Relaxed crystal structures

Ba2Pt (P-3m1), relaxed in PBEsol:
{"group": "P-3m1", "cell": {"a": 4.503, "c": 7.31}, "sites": [["Pt", "1a", 0, 0, 0], ["Ba", "2d", "1/3", "2/3", 0.2245]]}

Ba2PdPt (Pmma), relaxed in r2SCAN:
{"group": "Pmma", "cell": {"a": 5.49, "b": 5.092, "c": 8.807}, "sites": [["Pt", "2a", 0, 0, 0], ["Pd", "2d", 0, 0.5, 0.5], ["Ba", "2e", 0.25, 0, 0.3292], ["Ba", "2f", 0.25, 0.5, 0.8368]]}

BaSrPt2 (Pmma), relaxed in PBEsol:
{"group": "Pmma", "cell": {"a": 5.378, "b": 4.908, "c": 8.476}, "sites": [["Pt", "2a", 0, 0, 0], ["Pt", "2d", 0, 0.5, 0.5], ["Ba", "2e", 0.25, 0, 0.3311], ["Sr", "2f", 0.25, 0.5, 0.8354]]}

NaBa2Pt (R-3m), relaxed in r2SCAN:
{"group": "R-3m", "cell": {"a": 4.53, "c": 31.217}, "sites": [["Pt", "3a", 0, 0, 0], ["Na", "3b", 0, 0, 0.5], ["Ba", "6c", 0, 0, 0.2791]]}

BaSr3Pt2 (R3m), relaxed in PBEsol:
{"group": "R3m", "cell": {"a": 4.422, "c": 40.543}, "sites": [["Pt", "3a", 0, 0, 0], ["Pt", "3a", 0, 0, 0.5049], ["Ba", "3a", 0, 0, 0.1307], ["Sr", "3a", 0, 0, 0.3711], ["Sr", "3a", 0, 0, 0.6292], ["Sr", "3a", 0, 0, 0.8767]]}

LiBaPt (P-6m2), relaxed in r2SCAN:
{"group": "P-6m2", "cell": {"a": 4.462, "c": 4.466}, "sites": [["Ba", "1a", 0, 0, 0], ["Pt", "1d", "1/3", "2/3", 0.5], ["Li", "1f", "2/3", "1/3", 0.5]]}
